Relaxed point defects in Na2BaTa2O7 (I4/mmm)

Each is one defect in a periodic cell, named by the atoms that it adds and removes. Nearby atoms may have rearranged, and its site needn't be the most stable one. Unless it was free, the lattice is the bulk crystal's, which may come from another functional.

Ta in place of one O atom (Ba9Na18O62Ta19, charge +5), loosely relaxed in r2SCAN:
108
Lattice="11.958 0 0 0 11.958 0 5.979 5.979 10.3055" pbc="T T T"
O 1.965 2 0.003
Ba 8 4.016 0.019
Ba 11.929 4.007 0.043
O 9.928 5.978 0.011
Ba 7.999 7.942 0.02
Ba 11.929 7.95 0.044
O 1.966 9.955 0.004
Ba 0.032 11.957 0.02
Ba 7.962 11.956 0.028
O 9.969 2.02 0.273
O 9.968 9.936 0.275
O 3.997 2.026 1.954
O 1.988 3.999 2.018
O 6.001 4.013 1.997
O 3.998 5.977 1.982
O 7.965 5.979 2.049
O 5.999 7.944 1.999
O 1.989 7.957 2.019
O 3.997 9.93 1.957
O 2.008 11.957 2.042
O 5.982 11.958 2.036
O 11.95 5.979 2.072
O 9.987 11.958 2.112
Ta 2.02 2 2.183
Ta 5.962 2.006 2.179
O 7.997 1.988 2.218
Ta 9.972 1.967 2.166
O 11.957 1.989 2.209
Ta 2.022 5.979 2.221
Ta 2.021 9.957 2.183
Ta 5.963 9.953 2.18
O 7.997 9.968 2.22
Ta 9.973 9.991 2.168
O 11.957 9.966 2.208
O 9.969 3.94 2.334
Ta 5.96 5.979 2.265
O 9.969 8.016 2.341
Ta 9.96 5.978 2.388
Na 12.423 11.959 3.928
Na 3.995 3.835 4.013
Na 7.601 4.047 4.026
Na 12.368 4.054 4.022
O 13.963 5.975 4.031
Na 7.614 7.911 4.022
Na 12.362 7.904 4.02
Na 3.996 8.139 4.012
O 5.888 9.913 4.015
O 14.07 9.966 4.025
Na 7.289 11.963 4.043
O 14.072 13.95 4.025
O 5.889 14.006 4.013
O 5.985 5.976 4.063
Na 3.883 11.961 4.053
O 9.913 5.974 4.193
O 10.079 10.529 4.473
O 10.071 13.395 4.474
Ta 9.915 11.961 5.64
Na 9.996 8.744 5.838
Na 9.991 15.199 5.817
O 3.986 3.937 6.226
O 3.982 8.007 6.222
O 7.995 11.943 6.188
O 7.884 4.014 6.275
O 12.04 4.144 6.27
Na 6.176 5.985 6.294
Na 13.809 5.984 6.26
O 12.038 7.815 6.271
O 7.891 7.946 6.275
Na 14.068 9.841 6.284
Na 5.961 9.92 6.274
O 4.154 11.969 6.266
Na 5.927 14.003 6.271
Na 14.078 14.068 6.285
Na 10.122 5.989 6.429
O 9.944 11.961 7.881
Ta 15.958 7.963 8.008
O 13.926 11.956 7.977
Ta 15.958 15.951 8.012
Ta 7.956 7.975 8.119
Ta 12.005 7.964 8.114
O 12.017 9.978 8.106
Ta 12.001 11.958 8.089
Ta 15.966 11.958 8.077
O 12.021 13.938 8.108
Ta 7.955 15.94 8.116
Ta 12.004 15.95 8.111
O 9.975 7.97 8.198
Ta 7.931 11.958 8.191
O 9.974 15.943 8.195
O 7.952 5.978 8.286
O 11.98 5.978 8.342
O 15.951 5.978 8.322
O 5.95 7.97 8.316
O 13.994 7.967 8.313
O 7.932 9.974 8.258
O 15.933 9.95 8.287
O 5.988 11.955 8.275
O 7.929 13.939 8.255
O 15.934 13.964 8.297
O 5.949 15.945 8.319
O 13.993 15.949 8.314
O 11.873 11.957 10.04
Ba 9.974 9.94 10.249
O 8.033 11.957 10.185
Ba 9.974 13.976 10.249
Ba 9.969 5.977 10.284
O 12.007 8.012 10.293
O 12.006 15.903 10.294

Ta in place of one O atom (Ba9Na18O62Ta19, charge +7), loosely relaxed in r2SCAN:
108
Lattice="11.958 0 0 0 11.958 0 5.979 5.979 10.3055" pbc="T T T"
O 6.021 2.013 0.018
Ba 4.014 3.917 0.03
Ba 8.011 3.991 0.046
Ba 4.013 8.041 0.029
Ba 8.009 7.966 0.047
O 6.021 9.945 0.018
Ba 0.07 11.958 0.022
Ba 11.95 3.984 0.068
Ba 11.95 7.972 0.071
Ba 4.012 11.957 0.054
Ba 7.955 11.958 0.063
O 9.991 2.02 0.178
O 9.99 9.935 0.183
O 4.004 2.04 2.031
O 6.006 4.032 1.998
O 4.011 5.978 2.04
O 12.001 5.977 1.997
O 6.006 7.925 1.998
O 4.004 9.916 2.032
O 2.016 11.957 2.037
O 10.016 11.957 2.033
O 8.003 2.046 2.112
Ta 9.972 1.982 2.095
O 1.996 4.006 2.053
O 7.991 5.977 2.08
O 1.997 7.95 2.051
O 8.004 9.91 2.115
Ta 9.971 9.975 2.1
Ta 2.032 2.012 2.224
Ta 5.997 2.004 2.241
O 11.957 1.979 2.158
O 10.007 3.951 2.224
O 10.008 8.003 2.237
Ta 2.032 9.944 2.225
Ta 5.997 9.951 2.242
O 11.957 9.978 2.162
O 5.991 11.957 2.179
Ta 2.04 5.979 2.312
Ta 5.992 5.978 2.339
Ta 9.995 5.977 2.311
Na 12.198 11.96 3.646
Na 4.108 3.92 4.045
Na 7.761 4.017 4.035
Na 12.143 4.172 4.03
Na 12.133 7.779 4.034
Na 7.774 7.939 4.038
Na 4.11 8.04 4.044
O 5.999 5.977 4.126
O 10.099 5.964 4.112
O 13.911 5.979 4.1
O 5.952 9.762 4.061
O 13.972 10.027 4.061
O 13.973 13.885 4.06
O 5.95 14.151 4.06
O 9.913 10.418 4.255
Na 3.287 11.956 4.327
O 9.913 13.511 4.25
Na 6.081 11.956 4.686
Ta 9.516 11.966 5.214
Na 10.048 9.05 6.136
O 7.867 11.964 6.08
Na 10.041 14.918 6.093
Na 13.975 9.437 6.216
Na 13.973 14.468 6.218
O 3.977 4 6.282
O 7.953 4.025 6.303
O 12.059 4.066 6.314
Na 6.208 5.978 6.336
Na 13.926 5.974 6.326
O 7.971 7.93 6.304
O 12.046 7.892 6.317
O 3.978 7.958 6.281
Na 5.962 9.52 6.282
O 4.369 11.959 6.275
Na 5.958 14.396 6.282
Na 10.091 6.004 6.354
O 10.637 11.96 6.713
O 13.94 11.955 7.895
Ta 8.009 7.959 8.149
Ta 15.973 7.962 8.083
O 8.173 10.042 8.134
O 11.945 10.002 8.149
Ta 15.954 11.958 8.061
O 8.169 13.875 8.139
Ta 8.007 15.957 8.148
Ta 15.971 15.954 8.083
Ta 12.008 7.943 8.169
Ta 7.82 11.959 8.205
Ta 12.09 11.958 8.152
O 11.951 13.914 8.151
Ta 12.007 15.971 8.166
O 7.965 5.979 8.31
O 12.022 5.979 8.345
O 10.005 7.928 8.266
O 6 8.049 8.297
O 14.002 7.999 8.336
O 15.946 9.971 8.29
O 15.943 13.945 8.291
O 5.997 15.866 8.301
O 14.002 15.919 8.339
O 10.004 15.987 8.257
O 15.991 5.979 8.373
O 6.008 11.957 8.37
O 11.884 11.958 10.001
O 8.161 11.956 10.075
O 7.967 8.02 10.3
O 15.91 11.958 10.269
O 7.967 15.896 10.3

Ta in place of one O atom (Ba9Na18O62Ta19, charge +4, atomic moments summing to 0.8 μB), loosely relaxed in r2SCAN:
108
Lattice="11.958 0 0 0 11.958 0 5.979 5.979 10.3055" pbc="T T T"
O 1.747 1.767 0.027
Ba 11.902 3.921 -0.001
Ta 5.286 5.317 0.007
O 9.966 5.977 0.001
Ba 0.003 7.954 0
Ba 8.002 8.005 -0.001
Ba 4.004 8.264 0
O 2.014 9.975 0.003
O 5.979 4.2 1.529
O 4.161 5.988 1.535
O 7.921 2.101 1.915
O 2.104 7.925 1.95
O 12.057 5.983 2.027
O 9.939 7.954 2.023
O 11.956 9.915 2.047
O 7.966 9.955 1.981
O 9.925 11.95 2.023
O 3.908 1.942 2.112
Ta 5.945 2.064 2.101
O 1.942 3.896 2.136
O 10.023 4.004 2.135
Ta 2.047 5.946 2.1
O 4.015 10.026 2.144
O 5.994 12.07 2.084
O 11.896 1.941 2.209
Ta 9.92 1.975 2.242
Ta 1.978 9.914 2.242
Ta 9.965 9.965 2.159
O 1.954 11.892 2.152
Ta 10.082 6.003 2.309
O 6.008 8.035 2.298
Ta 6.006 10.099 2.286
Ta 1.896 1.89 2.411
O 8.033 5.963 2.434
Ta 6.144 6.155 2.504
O 5.956 2.525 3.865
O 2.395 5.934 3.893
Na 8.01 3.69 4.041
Na 11.995 4.138 4.003
Na 8.126 8.348 3.984
O 9.911 9.93 3.998
Na 11.916 11.831 4.005
Na 3.886 11.918 4.03
O 9.686 13.877 4.043
Na 3.982 3.997 4.057
O 5.516 5.747 4.141
O 10.326 6.09 4.103
Na 3.755 7.907 4.06
O 13.905 9.802 4.061
O 6.179 10.185 4.089
Na 11.791 8.2 4.214
Na 8.231 11.825 4.175
O 13.894 13.777 4.213
Na 14.229 5.839 6.135
O 7.888 7.787 6.076
Na 5.8 14.174 6.088
O 7.928 3.833 6.242
O 12.15 4.17 6.216
Na 9.973 9.997 6.241
O 11.49 11.769 6.158
O 4.345 12.064 6.199
Na 9.763 13.873 6.242
O 3.93 3.946 6.304
Na 5.922 5.864 6.295
Na 9.882 5.905 6.271
O 3.736 7.9 6.26
Na 14.001 9.671 6.264
Na 5.995 10.101 6.294
Na 14.072 14.344 6.31
O 11.934 8.531 6.438
O 8.389 11.915 6.415
Ta 12.122 12.127 7.805
Ta 7.877 7.866 7.872
O 14.012 11.939 7.868
Ta 16.061 11.983 7.992
O 11.991 14.008 8.034
Ta 11.984 16.072 8.024
O 5.924 7.916 8.112
Ta 15.905 7.953 8.066
Ta 7.956 15.892 8.059
Ta 15.944 15.94 8.143
O 7.931 5.916 8.162
O 11.973 6.09 8.198
O 9.882 7.917 8.175
Ta 11.927 8.042 8.196
O 7.917 9.87 8.157
O 16.004 9.982 8.167
Ta 8.026 11.926 8.203
O 9.992 16.004 8.16
O 15.908 5.97 8.273
O 6.078 11.965 8.274
O 15.917 13.931 8.281
O 5.978 15.891 8.256
O 13.946 15.937 8.319
O 13.903 8.079 8.374
O 8.082 13.906 8.353
O 11.959 10.188 8.773
O 10.142 11.965 8.777
Ba 13.945 5.998 10.302
O 11.778 7.994 10.295
O 15.97 7.987 10.301
Ba 9.372 9.377 10.294
Ba 14.233 9.979 10.302
O 7.975 11.77 10.303
O 15.947 15.915 10.303
O 11.945 15.999 10.3
Ba 9.889 17.895 10.304
Ba 17.91 17.901 10.304

Ta in place of one O atom (Ba9Na18O62Ta19, charge +6, atomic moments summing to 0.5 μB), loosely relaxed in r2SCAN:
108
Lattice="11.958 0 0 0 11.958 0 5.979 5.979 10.3055" pbc="T T T"
O 1.965 2.015 0.005
Ba 11.931 3.997 0.049
O 1.965 9.942 0.007
Ba 0.036 11.957 0.017
Ba 7.962 11.957 0.031
Ba 8.031 3.993 0.054
Ba 8.028 7.963 0.054
Ba 11.932 7.959 0.05
O 9.973 2.016 0.262
O 9.972 9.939 0.265
O 3.991 2.026 1.96
O 1.991 4.008 2.021
O 5.998 4.017 2.006
O 4.004 5.978 1.981
O 1.991 7.95 2.023
O 5.999 7.939 2.008
O 3.992 9.929 1.962
O 2.005 11.958 2.037
O 5.973 11.957 2.025
O 7.974 5.978 2.075
O 11.971 5.979 2.053
O 10.001 11.957 2.105
Ta 2.017 2 2.187
Ta 5.958 2.005 2.174
O 7.993 1.989 2.205
Ta 9.969 1.968 2.16
O 11.954 1.989 2.21
Ta 2.018 9.958 2.187
Ta 5.96 9.952 2.176
O 7.994 9.967 2.208
Ta 9.97 9.989 2.162
O 11.954 9.968 2.211
O 9.972 3.944 2.315
Ta 2.032 5.979 2.267
Ta 5.968 5.979 2.306
O 9.972 8.012 2.324
Ta 9.978 5.977 2.398
Na 12.369 11.956 3.822
Na 4.004 3.827 4.02
Na 7.587 4.009 4.04
Na 12.37 4.044 4.038
Na 7.604 7.938 4.037
Na 12.36 7.918 4.036
Na 4.006 8.146 4.02
O 5.883 9.92 4.011
O 14.053 9.97 4.029
Na 7.159 11.963 4.043
O 14.053 13.948 4.028
O 5.881 13.998 4.01
O 5.977 5.975 4.096
O 13.967 5.977 4.063
Na 3.856 11.955 4.061
O 9.991 5.971 4.198
O 10.034 10.506 4.436
O 10.026 13.424 4.431
Ta 9.821 11.966 5.561
Na 9.984 15.208 5.824
Na 9.992 8.748 5.859
O 7.987 11.957 6.111
O 3.986 3.926 6.235
O 3.983 8.023 6.233
O 7.886 4.029 6.273
O 12.046 4.111 6.278
Na 6.18 5.981 6.314
Na 13.839 5.981 6.293
O 12.046 7.848 6.28
O 7.896 7.931 6.274
Na 14.122 9.815 6.282
Na 5.909 9.899 6.272
O 4.109 11.967 6.283
Na 5.886 14.012 6.271
Na 14.13 14.092 6.28
Na 10.157 5.991 6.433
O 10.022 11.959 7.653
Ta 15.963 7.964 8.021
O 13.916 11.957 8.04
Ta 15.962 15.949 8.023
Ta 7.961 7.969 8.111
Ta 12.008 7.964 8.122
O 11.988 9.996 8.122
Ta 15.945 11.957 8.1
O 11.989 13.919 8.124
Ta 7.96 15.945 8.109
Ta 12.006 15.95 8.118
O 9.981 7.958 8.204
O 7.98 9.985 8.219
O 6.011 11.955 8.236
Ta 7.906 11.958 8.188
Ta 12.002 11.958 8.212
O 7.978 13.929 8.22
O 9.979 15.957 8.199
O 7.949 5.978 8.294
O 11.995 5.978 8.333
O 15.953 5.978 8.317
O 5.958 7.987 8.317
O 13.996 7.985 8.323
O 15.942 9.956 8.298
O 15.942 13.96 8.305
O 5.957 15.929 8.321
O 13.995 15.93 8.322
O 8.097 11.957 10.11
O 11.89 11.957 10.071
Ba 9.965 5.977 10.284
O 12.004 8.021 10.295
Ba 9.957 9.901 10.275
O 15.924 11.958 10.295
Ba 9.958 14.015 10.274
O 12.004 15.895 10.296

Ta in place of one Na atom (Ba9Na17O63Ta19, charge +4), relaxed in r2SCAN:
108
Lattice="11.958 0 0 0 11.958 0 5.979 5.979 10.3055" pbc="T T T"
Ba 3.973 3.972 0.035
Ba 7.988 3.971 0.034
Ba 3.974 7.985 0.035
Ba 7.987 7.985 0.035
O 2.04 2.037 0.063
O 5.981 2.006 0.067
O 9.922 2.036 0.065
O 2.008 5.978 0.07
O 9.952 5.978 0.066
O 2.038 9.92 0.061
O 9.923 9.92 0.064
O 5.981 9.953 0.067
O 11.96 2.034 1.789
O 11.96 9.919 1.789
O 2.041 11.957 1.788
O 9.922 11.957 1.791
Ta 1.951 1.953 2.063
Ta 10.007 1.952 2.063
O 5.98 4.002 2.064
O 4.003 5.978 2.069
O 7.957 5.978 2.064
O 11.959 5.979 2.099
O 5.98 7.955 2.064
Ta 1.951 10.007 2.063
Ta 10.006 10.007 2.064
O 5.982 11.957 2.105
O 3.941 1.983 2.22
O 8.022 1.983 2.215
O 1.987 3.938 2.216
O 9.977 3.938 2.213
O 1.987 8.019 2.218
O 9.974 8.018 2.219
O 3.94 9.971 2.216
O 8.021 9.971 2.215
Ta 5.979 1.994 2.26
Ta 1.993 5.98 2.259
Ta 5.98 5.979 2.285
Ta 9.965 5.979 2.258
Ta 5.979 9.965 2.259
O 10.571 10.563 3.937
O 13.354 10.566 3.937
O 10.569 13.35 3.939
O 13.356 13.347 3.938
Na 4.095 4.107 4.007
Na 7.854 4.102 4.008
Na 11.955 4.106 4
Na 4.101 7.863 4.004
Na 7.851 7.863 4.005
Na 11.958 7.881 3.991
Na 4.057 11.959 3.99
Na 7.858 11.961 3.997
O 5.984 5.978 4.104
O 9.938 5.969 4.082
O 13.975 5.973 4.084
O 5.983 9.924 4.083
O 5.988 13.983 4.084
Ta 11.959 11.958 4.33
O 3.892 3.892 6.226
O 8.072 3.89 6.227
O 11.957 8.03 6.249
O 3.893 8.061 6.226
O 8.073 8.064 6.227
Na 9.908 9.898 6.198
Na 14.013 9.911 6.205
O 3.938 11.951 6.249
O 8.015 11.955 6.249
O 11.963 11.958 6.159
Na 9.912 14.024 6.198
Na 13.998 14.026 6.202
O 11.963 3.926 6.252
Na 5.978 5.976 6.344
Na 10.006 5.985 6.295
Na 13.898 5.98 6.297
Na 5.977 10.025 6.296
Na 5.979 13.896 6.297
Ta 7.992 7.991 8.035
Ta 15.926 7.991 8.034
Ta 7.992 15.925 8.036
Ta 15.926 15.925 8.035
Ta 11.959 7.984 8.072
Ta 7.983 11.958 8.071
Ta 15.934 11.958 8.072
Ta 11.959 15.934 8.075
O 7.976 5.978 8.213
O 11.959 5.979 8.217
O 15.943 5.978 8.216
O 5.981 7.972 8.213
O 11.96 9.986 8.238
O 5.979 11.957 8.222
O 9.987 11.957 8.234
O 13.931 11.956 8.237
O 11.961 13.929 8.239
O 5.981 15.941 8.212
O 9.971 7.977 8.287
O 13.948 7.975 8.285
O 7.977 9.969 8.286
O 15.941 9.968 8.286
Ta 11.959 11.958 8.294
O 7.978 13.946 8.286
O 15.941 13.946 8.284
O 9.971 15.939 8.287
O 13.948 15.94 8.287
Ba 5.98 5.98 10.185
O 11.958 11.957 10.223
Ba 10.023 5.98 10.287
Ba 13.896 5.981 10.288
Ba 5.979 10.021 10.287
Ba 5.979 13.893 10.286

Ta in place of one Ba atom (Ba8Na18O63Ta19, charge +3), loosely relaxed in r2SCAN:
108
Lattice="11.958 0 0 0 11.958 0 5.979 5.979 10.3055" pbc="T T T"
O 10.556 1.434 0.033
O 5.98 5.984 0.049
O 5.982 9.916 0.004
O 2.033 5.979 0.056
O 9.922 5.982 0.053
Ta 11.963 11.942 0.477
O 5.978 11.961 1.84
O 3.903 1.87 1.92
O 8.045 1.88 1.908
O 3.907 10.087 1.93
O 8.059 10.098 1.933
O 2.065 3.94 2.025
O 9.895 3.938 2.028
O 11.958 5.972 1.951
O 2.062 8.016 2.016
O 9.896 8.015 2.016
Ta 5.981 1.945 2.095
O 5.974 3.958 2.092
O 3.993 5.985 2.109
O 7.966 5.979 2.1
O 5.983 8.007 2.106
Ta 5.983 10.016 2.11
O 10.561 11.927 2.103
O 1.411 11.958 2.107
Ta 1.989 5.974 2.158
Ta 5.98 5.98 2.247
Ta 9.972 5.975 2.155
Ta 9.999 1.984 2.307
O 11.966 2.256 2.339
O 11.956 9.71 2.274
Ta 1.966 9.958 2.349
Ta 1.968 1.993 2.367
Ta 9.991 9.953 2.373
Na 7.912 3.993 3.948
O 5.977 10.17 3.94
O 5.982 13.781 3.934
Na 4.073 3.999 3.964
O 10.101 5.992 3.992
O 13.801 5.988 3.992
Na 4.014 7.947 3.951
Na 7.938 7.888 3.969
Na 11.96 4.245 4.068
O 5.993 5.969 4.084
Na 11.972 7.708 4.08
O 9.818 10.051 4.137
O 14.101 10.064 4.115
Na 4.214 11.964 4.139
Na 7.783 11.996 4.139
Na 11.924 11.998 4.08
O 9.794 13.75 4.075
O 14.135 13.831 4.128
O 8.215 3.723 6.122
O 3.766 3.775 6.142
O 3.761 8.242 6.118
O 8.153 8.235 6.138
Na 13.828 5.927 6.24
Na 10.114 5.961 6.242
Na 6.016 10.102 6.208
Na 5.983 13.804 6.218
O 11.972 4.092 6.315
Na 5.98 5.969 6.307
O 11.935 7.875 6.314
Na 9.921 9.965 6.341
Na 13.971 10.003 6.324
O 11.953 11.962 6.253
Na 9.912 13.889 6.294
Na 14.012 13.944 6.336
O 4.129 11.976 6.367
O 7.833 11.952 6.37
O 8.027 5.975 7.821
O 15.886 5.999 7.836
O 5.963 8.032 7.841
O 5.99 15.885 7.798
Ta 7.94 7.959 7.898
Ta 15.949 7.981 7.873
Ta 7.962 15.944 7.879
Ta 15.974 15.965 7.908
Ta 11.951 7.967 8.142
Ta 11.956 11.96 8.064
Ta 11.961 15.946 8.145
Ta 7.951 11.955 8.196
Ta 15.966 11.964 8.19
O 11.955 9.97 8.251
O 9.959 11.958 8.268
O 13.955 11.964 8.262
O 11.959 13.951 8.254
O 11.954 5.98 8.365
O 9.917 7.982 8.356
O 13.979 7.986 8.351
O 7.961 9.925 8.405
O 15.942 9.937 8.395
O 5.979 11.96 8.434
O 7.969 13.987 8.394
O 15.95 13.998 8.397
O 9.933 15.939 8.356
O 13.991 15.943 8.361
Ba 9.845 5.977 10.218
Ba 14.066 5.983 10.213
O 7.324 7.371 10.237
O 16.584 16.549 10.187
O 11.948 8.027 10.302
Ba 17.929 9.863 10.3
Ba 9.994 9.989 10.303
Ba 13.921 9.987 10.297
Ba 9.995 13.932 10.301
Ba 13.923 13.935 10.303
Ba 5.979 14.049 10.298
O 7.364 16.521 10.254
